Relaxed structures from a DFT study of Si substituting for Al at the coincidence interface of RuAl(110) with Si-terminated 3C-SiC(111)

They can include metastable forms and reference structures, such as a clean host or a free molecule. Learned potentials proposed many of the starting structures, and made any amorphous part.

A periodic cell (Al77C80Ru78Si81), relaxed in r2SCAN with the first 66 atoms held:
316
Lattice="-8.9482 8.4365 0 -5.9655 -12.6547 0 -0.5415 -0.1772 22.9711" pbc="T T T"
Si -8.289 -10.577 20.204
Si -5.266 -9.76 20.234
Si -10.53 -8.459 20.198
Si -4.512 -6.818 20.2
Si -12.781 -6.377 20.186
Si -9.772 -5.571 20.23
Si -6.78 -4.674 20.187
Si -14.988 -4.277 20.176
Si -3.815 -3.89 20.176
Si -11.979 -3.455 20.225
Si -9.026 -2.583 20.207
Si -6.049 -1.75 20.206
Si -3.044 -0.958 20.249
Si -11.249 -0.465 20.199
Si -8.294 0.38 20.213
Si -5.274 1.254 20.211
Si -10.504 2.497 20.154
Si -7.533 3.328 20.23
Si -9.776 5.386 20.202
Si -7.515 -7.658 20.253
C -7.003 -9.369 20.807
C -9.242 -7.257 20.842
C -3.278 -5.556 20.793
C -11.516 -5.171 20.834
C -8.513 -4.281 20.769
C -5.529 -3.414 20.829
C -2.553 -2.675 20.818
C -10.742 -2.168 20.755
C -12.961 -0.067 20.777
C -10.011 0.809 20.804
C -7.011 1.589 20.839
C -9.258 3.713 20.79
C -6.299 4.602 20.774
C -8.579 6.693 20.828
C -6.235 -6.356 20.936
C -13.73 -3.068 20.883
C -7.768 -1.312 20.882
C -4.812 -0.457 20.858
C -1.851 0.372 20.894
C -4.04 2.533 20.858
Ru -6.372 -0.106 22.499
Ru -6.388 -4.475 22.636
Ru -15.377 -4.432 22.608
Ru -3.488 -0.151 22.619
Ru -9.481 -8.559 22.699
Ru -6.478 -8.618 22.744
Ru -3.326 -4.41 22.695
Ru -9.369 -4.341 22.678
Ru -9.439 -0.077 22.74
Al -11.008 1.851 22.734
Al -10.937 -6.439 22.801
Ru -12.351 -4.352 22.76
Al -4.968 -2.362 22.795
Al -2.024 -2.256 22.817
Al -10.909 -2.214 22.808
Al -7.884 -2.237 22.832
Al -7.847 1.945 22.787
Ru -6.439 4.141 22.818
Al -7.944 6.161 22.79
Al -7.885 -10.7 22.891
Al -7.975 -6.51 22.857
Al -4.991 -6.472 22.894
Al -13.923 -2.303 22.874
Ru -12.575 -0.149 22.872
Al -4.851 2.02 22.853
Ru -9.382 3.953 22.886
Al -7.369 -4.183 1.832
Al -4.388 -4.202 1.838
Ru -5.879 -2.084 1.836
Ru -8.9 2.183 1.822
Ru -8.884 6.323 1.837
Ru -5.904 -10.545 1.912
Al -10.32 -8.41 1.908
Al -7.415 -8.408 1.867
Ru -11.858 -6.302 1.898
Ru -8.897 -6.27 1.891
Ru -5.917 -6.302 1.932
Al -13.359 -4.201 1.901
Al -10.402 -4.168 1.912
Ru -11.872 -2.057 1.89
Ru -8.869 -2.085 1.86
Ru -2.933 -2.062 1.864
Al -10.33 0.021 1.906
Al -7.374 0.029 1.861
Al -4.42 0.021 1.852
Al -1.397 0.002 1.89
Ru -11.866 2.106 1.905
Ru -5.877 2.129 1.855
Ru -2.894 2.099 1.907
Al -4.478 -8.419 1.988
Al -7.349 4.249 1.992
Al -10.452 4.256 1.956
Al -7.371 -10.539 4.037
Ru -8.865 -8.422 3.996
Ru -5.926 -8.421 4.03
Al -10.372 -6.303 4.012
Al -7.397 -6.297 4.016
Al -4.408 -6.31 4.041
Ru -14.844 -4.209 3.998
Ru -11.878 -4.197 4
Ru -8.875 -4.184 3.971
Ru -5.888 -4.187 3.963
Ru -2.943 -4.195 4.007
Al -13.36 -2.082 4.038
Al -10.38 -2.076 3.996
Al -7.383 -2.077 3.983
Al -4.396 -2.079 4.004
Al -1.426 -2.092 4.002
Ru -11.862 0.033 4.019
Ru -8.877 0.038 3.978
Ru -5.895 0.023 3.961
Ru -2.908 0.015 3.99
Al -10.369 2.138 4.016
Al -7.411 2.137 3.98
Al -4.403 2.125 4.007
Ru -8.898 4.241 4.006
Ru -5.877 4.235 4.004
Al -7.405 6.339 3.997
Al -10.367 -8.419 6.098
Al -7.392 -8.427 6.131
Al -4.412 -8.407 6.12
Ru -11.887 -6.304 6.105
Ru -8.865 -6.309 6.108
Al -13.372 -4.19 6.11
Al -10.37 -4.194 6.056
Al -7.388 -4.189 6.055
Al -4.407 -4.198 6.114
Ru -11.864 -2.072 6.148
Ru -8.897 -2.077 6.092
Ru -5.887 -2.095 6.099
Al -10.374 0.036 6.105
Al -7.391 0.025 6.076
Al -4.399 0.012 6.071
Al -1.417 0.014 6.117
Ru -8.891 2.148 6.146
Ru -5.921 2.131 6.087
Ru -2.903 2.112 6.116
Al -10.384 4.242 6.117
Al -7.394 4.239 6.081
Ru -8.887 6.341 6.148
Ru -5.891 -10.525 6.172
Ru -5.907 -6.31 6.152
Ru -2.897 -2.093 6.155
Ru -11.861 2.149 6.155
Al -10.355 -6.299 8.136
Ru -8.89 -4.203 8.141
Al -7.407 -2.087 8.126
Al -4.439 2.104 8.101
Ru -8.908 -8.437 8.232
Ru -14.852 -4.226 8.248
Ru -11.84 -4.195 8.172
Ru -5.934 -4.243 8.195
Al -4.394 -2.128 8.237
Al -10.382 -2.048 8.239
Ru -5.871 0 8.156
Ru -2.929 -0.025 8.246
Ru -11.874 0.09 8.249
Ru -8.878 0.054 8.199
Al -7.366 2.139 8.241
Ru -8.863 4.266 8.233
Ru -5.904 4.26 8.212
Al -7.398 -10.542 8.251
Ru -5.899 -8.382 8.257
Al -7.427 -6.336 8.285
Al -4.417 -6.294 8.297
Ru -2.902 -4.188 8.274
Al -13.322 -2.07 8.284
Al -1.416 -2.09 8.343
Al -10.359 2.153 8.32
Al -7.394 6.374 8.284
Si -10.426 -8.423 10.12
Al -7.403 -8.504 10.214
Al -7.513 -4.215 10.183
Al -4.513 -4.201 10.159
Al -13.237 -4.124 10.188
Al -10.308 -4.102 10.199
Al -10.387 0.078 10.235
Al -7.289 0.05 10.187
Al -10.261 4.212 10.225
Al -7.383 4.273 10.217
Al -4.419 -8.44 10.286
Ru -11.794 -6.343 10.341
Ru -8.826 -2.056 10.294
Ru -5.984 -2.108 10.255
Al -4.447 -0.105 10.277
Al -1.492 0.054 10.261
Ru -5.727 2.132 10.323
Ru -3.006 2.141 10.337
Ru -5.877 -10.552 10.372
Ru -9.067 -6.353 10.371
Ru -11.802 -2.058 10.457
Ru -8.769 2.083 10.532
Ru -11.965 2.218 10.646
Ru -6.079 -6.291 10.82
Ru -8.81 6.542 10.777
Ru -2.89 -2.294 10.85
Si -12.733 -6.384 12.548
Si -10.401 2.404 12.53
Si -8.294 -10.537 12.596
Si -5.363 -9.772 12.588
Si -10.563 -8.494 12.638
Si -4.507 -6.829 12.608
Si -9.753 -5.511 12.577
Si -15.006 -4.192 12.62
Si -3.853 -3.78 12.648
Si -11.999 -3.298 12.619
Si -9.044 -2.54 12.623
Si -6.073 -1.655 12.574
Si -11.319 -0.585 12.637
Si -5.359 1.328 12.615
Si -7.613 3.244 12.611
Si -7.589 -7.578 12.655
Si -6.786 -4.627 12.676
Si -3.122 -0.774 12.7
Si -8.337 0.479 12.653
Si -9.81 5.434 12.663
C -3.279 -5.508 13.13
C -6.284 -6.35 13.203
C -11.513 -5.063 13.197
C -2.587 -2.519 13.212
C -6.341 4.572 13.234
C -8.524 6.719 13.168
C -7.071 -9.276 13.287
C -9.319 -7.211 13.28
C -8.525 -4.243 13.281
C -5.555 -3.369 13.288
C -13.752 -2.989 13.31
C -7.796 -1.251 13.268
C -4.844 -0.385 13.285
C -13.042 -0.076 13.274
C -1.822 0.424 13.285
C -10.08 0.741 13.308
C -4.065 2.517 13.325
C -9.319 3.759 13.295
C -10.733 -2.173 13.406
C -7.063 1.648 13.381
Si -3.299 -5.54 15.104
Si -11.52 -5.092 15.122
Si -6.315 4.59 15.14
Si -8.539 6.705 15.129
Si -7.061 -9.298 15.172
Si -9.295 -7.211 15.175
Si -6.287 -6.37 15.153
Si -8.535 -4.248 15.166
Si -5.56 -3.393 15.167
Si -13.762 -2.988 15.178
Si -2.597 -2.548 15.159
Si -10.762 -2.157 15.231
Si -7.798 -1.279 15.165
Si -4.829 -0.417 15.172
Si -13.024 -0.059 15.161
Si -1.829 0.408 15.175
Si -10.045 0.776 15.177
Si -7.053 1.656 15.216
Si -4.063 2.509 15.197
Si -9.302 3.752 15.165
C -5.037 -5.107 15.735
C -11.043 4.185 15.747
C -6.549 -10.995 15.798
C -8.779 -8.887 15.826
C -5.799 -8.054 15.793
C -11.036 -6.787 15.766
C -8.024 -5.952 15.774
C -13.265 -4.695 15.762
C -10.268 -3.862 15.818
C -7.286 -2.983 15.792
C -4.313 -2.126 15.781
C -12.512 -1.738 15.814
C -1.328 -1.307 15.758
C -9.518 -0.89 15.831
C -6.547 -0.035 15.831
C -3.558 0.81 15.815
C -11.781 1.219 15.767
C -8.804 2.063 15.799
C -5.801 2.921 15.815
C -8.049 5.017 15.765
Si -6.546 -10.998 17.685
Si -8.778 -8.886 17.709
Si -5.791 -8.065 17.698
Si -11.03 -6.794 17.67
Si -8.025 -5.958 17.685
Si -5.042 -5.116 17.651
Si -13.259 -4.691 17.665
Si -10.269 -3.855 17.704
Si -7.286 -2.991 17.681
Si -4.31 -2.148 17.683
Si -12.504 -1.737 17.696
Si -1.329 -1.32 17.678
Si -9.52 -0.886 17.697
Si -6.544 -0.033 17.708
Si -3.559 0.806 17.702
Si -11.769 1.211 17.665
Si -8.784 2.058 17.682
Si -5.796 2.924 17.691
Si -11.033 4.17 17.657
Si -8.042 5.005 17.672
C -8.276 -10.593 18.323
C -5.286 -9.767 18.321
C -10.515 -8.471 18.302
C -7.51 -7.632 18.339
C -4.549 -6.796 18.3
C -12.774 -6.379 18.291
C -9.767 -5.552 18.318
C -6.77 -4.695 18.286
C -15.004 -4.265 18.29
C -3.814 -3.846 18.275
C -12.015 -3.443 18.312
C -9.008 -2.582 18.314
C -6.037 -1.731 18.32
C -3.062 -0.897 18.334
C -11.254 -0.471 18.292
C -8.276 0.371 18.323
C -5.285 1.233 18.325
C -10.524 2.476 18.271
C -7.532 3.311 18.31
C -9.778 5.423 18.286

A periodic cell (Al77C80Ru78Si81), relaxed in r2SCAN with the first 66 atoms held:
316
Lattice="-8.9482 8.4365 0 -5.9655 -12.6547 0 -0.5415 -0.1772 22.9711" pbc="T T T"
Si -8.289 -10.577 20.204
Si -5.266 -9.76 20.234
Si -10.53 -8.459 20.198
Si -4.512 -6.818 20.2
Si -12.781 -6.377 20.186
Si -9.772 -5.571 20.23
Si -6.78 -4.674 20.187
Si -14.988 -4.277 20.176
Si -3.815 -3.89 20.176
Si -11.979 -3.455 20.225
Si -9.026 -2.583 20.207
Si -6.049 -1.75 20.206
Si -3.044 -0.958 20.249
Si -11.249 -0.465 20.199
Si -8.294 0.38 20.213
Si -5.274 1.254 20.211
Si -10.504 2.497 20.154
Si -7.533 3.328 20.23
Si -9.776 5.386 20.202
Si -7.515 -7.658 20.253
C -7.003 -9.369 20.807
C -9.242 -7.257 20.842
C -3.278 -5.556 20.793
C -11.516 -5.171 20.834
C -8.513 -4.281 20.769
C -5.529 -3.414 20.829
C -2.553 -2.675 20.818
C -10.742 -2.168 20.755
C -12.961 -0.067 20.777
C -10.011 0.809 20.804
C -7.011 1.589 20.839
C -9.258 3.713 20.79
C -6.299 4.602 20.774
C -8.579 6.693 20.828
C -6.235 -6.356 20.936
C -13.73 -3.068 20.883
C -7.768 -1.312 20.882
C -4.812 -0.457 20.858
C -1.851 0.372 20.894
C -4.04 2.533 20.858
Ru -6.372 -0.106 22.499
Ru -6.388 -4.475 22.636
Ru -15.377 -4.432 22.608
Ru -3.488 -0.151 22.619
Ru -9.481 -8.559 22.699
Ru -6.478 -8.618 22.744
Ru -3.326 -4.41 22.695
Ru -9.369 -4.341 22.678
Ru -9.439 -0.077 22.74
Al -11.008 1.851 22.734
Al -10.937 -6.439 22.801
Ru -12.351 -4.352 22.76
Al -4.968 -2.362 22.795
Al -2.024 -2.256 22.817
Al -10.909 -2.214 22.808
Al -7.884 -2.237 22.832
Al -7.847 1.945 22.787
Ru -6.439 4.141 22.818
Al -7.944 6.161 22.79
Al -7.885 -10.7 22.891
Al -7.975 -6.51 22.857
Al -4.991 -6.472 22.894
Al -13.923 -2.303 22.874
Ru -12.575 -0.149 22.872
Al -4.851 2.02 22.853
Ru -9.382 3.953 22.886
Al -7.37 -4.181 1.831
Al -4.39 -4.201 1.837
Ru -5.88 -2.082 1.835
Ru -8.901 2.186 1.82
Ru -8.886 6.325 1.836
Ru -5.905 -10.543 1.912
Al -10.321 -8.407 1.906
Al -7.415 -8.406 1.864
Ru -11.859 -6.3 1.897
Ru -8.898 -6.267 1.89
Ru -5.918 -6.299 1.932
Al -13.36 -4.199 1.9
Al -10.404 -4.166 1.911
Ru -11.874 -2.055 1.889
Ru -8.87 -2.082 1.858
Ru -2.934 -2.06 1.863
Al -10.332 0.024 1.905
Al -7.376 0.032 1.859
Al -4.422 0.023 1.851
Al -1.397 0.004 1.888
Ru -11.868 2.108 1.904
Ru -5.879 2.132 1.855
Ru -2.895 2.1 1.906
Al -4.478 -8.416 1.986
Al -10.455 4.259 1.955
Al -7.352 4.253 1.989
Al -7.372 -10.534 4.037
Ru -8.865 -8.417 3.991
Ru -5.926 -8.416 4.024
Al -10.374 -6.297 4.01
Al -7.399 -6.292 4.017
Al -4.411 -6.304 4.042
Ru -14.846 -4.205 3.997
Ru -11.881 -4.192 4
Ru -8.877 -4.178 3.969
Ru -5.891 -4.181 3.962
Ru -2.948 -4.189 4.007
Al -13.361 -2.078 4.039
Al -10.387 -2.071 3.991
Al -7.385 -2.071 3.981
Al -4.398 -2.073 4
Al -1.429 -2.088 4.003
Ru -11.866 0.038 4.019
Ru -8.879 0.044 3.975
Ru -5.9 0.029 3.958
Ru -2.909 0.019 3.985
Al -10.376 2.143 4.011
Al -7.413 2.143 3.98
Al -4.404 2.13 4.003
Ru -8.904 4.245 4.002
Ru -5.881 4.241 3.998
Al -7.408 6.343 3.996
Al -10.37 -8.412 6.078
Al -7.384 -8.417 6.115
Al -4.419 -8.398 6.118
Ru -11.889 -6.293 6.104
Ru -8.871 -6.295 6.106
Al -13.374 -4.182 6.109
Al -10.374 -4.185 6.058
Al -7.393 -4.178 6.054
Al -4.411 -4.19 6.117
Ru -8.909 -2.064 6.084
Ru -5.888 -2.083 6.093
Al -10.378 0.047 6.103
Al -7.4 0.035 6.078
Al -4.4 0.02 6.063
Al -1.419 0.017 6.112
Ru -5.916 2.132 6.082
Ru -2.908 2.114 6.115
Ru -8.905 2.154 6.137
Al -7.404 4.242 6.068
Al -10.39 4.25 6.12
Ru -8.889 6.346 6.148
Ru -5.894 -10.52 6.17
Ru -5.909 -6.296 6.153
Ru -11.866 -2.062 6.151
Ru -2.904 -2.087 6.156
Ru -11.867 2.157 6.157
Ru -8.896 -4.187 8.143
Al -7.426 -2.088 8.086
Al -4.442 2.129 8.122
Al -7.402 -10.538 8.249
Ru -8.884 -8.422 8.17
Al -10.361 -6.306 8.151
Ru -14.857 -4.221 8.245
Ru -11.844 -4.182 8.172
Ru -5.942 -4.218 8.203
Al -4.406 -2.118 8.243
Al -10.379 -2.032 8.247
Ru -5.885 0.009 8.166
Ru -2.935 -0.023 8.234
Ru -11.879 0.102 8.245
Ru -8.87 0.067 8.232
Al -7.382 2.154 8.2
Ru -8.87 4.271 8.239
Ru -5.931 4.262 8.158
Ru -5.901 -8.372 8.259
Al -7.422 -6.316 8.281
Al -4.428 -6.279 8.303
Ru -2.913 -4.181 8.283
Al -13.328 -2.061 8.285
Al -1.422 -2.088 8.341
Al -10.363 2.162 8.319
Al -7.397 6.382 8.287
Al -10.418 -8.435 10.111
Si -7.292 0.073 10.099
Al -7.444 -8.494 10.197
Al -7.515 -4.184 10.191
Al -4.545 -4.17 10.171
Al -13.251 -4.118 10.187
Al -10.303 -4.059 10.199
Ru -6.04 -2.025 10.247
Al -10.433 0.095 10.242
Al -10.255 4.216 10.227
Al -7.352 4.262 10.207
Al -4.428 -8.425 10.286
Ru -11.809 -6.298 10.348
Ru -8.8 -1.99 10.304
Al -4.417 -0.111 10.278
Al -1.485 0.05 10.255
Ru -5.785 2.037 10.318
Ru -2.999 2.108 10.341
Ru -5.885 -10.539 10.371
Ru -9.057 -6.289 10.37
Ru -11.811 -2.049 10.455
Ru -8.743 2.029 10.523
Ru -11.964 2.254 10.662
Ru -6.08 -6.284 10.826
Ru -2.91 -2.291 10.847
Ru -8.826 6.526 10.769
Si -10.399 2.395 12.53
Si -8.292 -10.543 12.599
Si -5.361 -9.775 12.587
Si -4.508 -6.834 12.612
Si -12.732 -6.39 12.553
Si -9.748 -5.51 12.578
Si -15.006 -4.2 12.621
Si -11.995 -3.302 12.616
Si -9.035 -2.536 12.625
Si -6.064 -1.672 12.586
Si -11.317 -0.592 12.637
Si -8.323 0.461 12.643
Si -5.347 1.32 12.62
Si -7.604 3.241 12.611
Si -10.558 -8.495 12.672
Si -7.587 -7.584 12.656
Si -6.784 -4.633 12.68
Si -3.847 -3.792 12.653
Si -3.117 -0.781 12.702
Si -9.805 5.426 12.663
C -3.276 -5.518 13.134
C -6.282 -6.356 13.206
C -11.509 -5.067 13.196
C -2.582 -2.528 13.211
C -6.342 4.568 13.249
C -8.522 6.713 13.17
C -7.069 -9.281 13.288
C -9.311 -7.209 13.291
C -8.521 -4.241 13.284
C -5.549 -3.379 13.295
C -13.75 -2.995 13.307
C -7.786 -1.255 13.274
C -4.839 -0.395 13.287
C -13.039 -0.081 13.275
C -1.819 0.417 13.289
C -10.07 0.731 13.302
C -4.061 2.506 13.338
C -9.314 3.749 13.289
C -10.727 -2.178 13.404
C -7.058 1.638 13.373
Si -3.296 -5.546 15.106
Si -11.518 -5.096 15.122
Si -6.316 4.587 15.149
Si -8.538 6.701 15.131
Si -7.059 -9.302 15.173
Si -9.291 -7.211 15.182
Si -6.286 -6.374 15.157
Si -8.532 -4.249 15.169
Si -5.556 -3.399 15.171
Si -13.759 -2.992 15.176
Si -2.595 -2.553 15.16
Si -10.759 -2.161 15.23
Si -7.793 -1.282 15.168
Si -4.826 -0.423 15.175
Si -13.022 -0.063 15.161
Si -1.826 0.404 15.177
Si -10.04 0.77 15.174
Si -7.05 1.65 15.212
Si -4.06 2.503 15.205
Si -9.299 3.747 15.162
C -5.033 -5.112 15.738
C -11.04 4.18 15.746
C -6.546 -10.998 15.798
C -8.777 -8.89 15.829
C -5.797 -8.058 15.794
C -11.034 -6.79 15.769
C -8.02 -5.952 15.778
C -13.263 -4.698 15.762
C -10.266 -3.865 15.819
C -7.282 -2.987 15.794
C -4.311 -2.13 15.783
C -12.51 -1.742 15.813
C -1.327 -1.312 15.76
C -9.515 -0.894 15.831
C -6.544 -0.038 15.833
C -3.555 0.804 15.82
C -11.776 1.213 15.766
C -8.801 2.058 15.797
C -5.801 2.916 15.816
C -8.05 5.013 15.768
Si -6.544 -11 17.686
Si -8.777 -8.888 17.711
Si -5.79 -8.067 17.698
Si -11.029 -6.795 17.672
Si -8.023 -5.959 17.687
Si -5.04 -5.119 17.653
Si -13.258 -4.693 17.665
Si -10.268 -3.857 17.705
Si -7.284 -2.993 17.682
Si -4.308 -2.15 17.684
Si -12.503 -1.74 17.696
Si -1.328 -1.323 17.679
Si -9.518 -0.888 17.697
Si -6.542 -0.035 17.709
Si -3.557 0.803 17.705
Si -11.766 1.208 17.664
Si -8.782 2.055 17.681
Si -5.795 2.921 17.692
Si -11.031 4.168 17.657
Si -8.043 5.003 17.674
C -8.275 -10.594 18.323
C -5.284 -9.769 18.321
C -10.515 -8.473 18.302
C -7.509 -7.634 18.34
C -4.547 -6.799 18.301
C -12.774 -6.381 18.291
C -9.766 -5.553 18.319
C -6.768 -4.697 18.287
C -15.003 -4.267 18.29
C -3.812 -3.849 18.276
C -12.014 -3.445 18.312
C -9.006 -2.584 18.314
C -6.035 -1.732 18.32
C -3.061 -0.899 18.335
C -11.253 -0.473 18.292
C -8.275 0.369 18.323
C -5.283 1.231 18.326
C -10.522 2.474 18.27
C -7.531 3.309 18.31
C -9.778 5.421 18.287
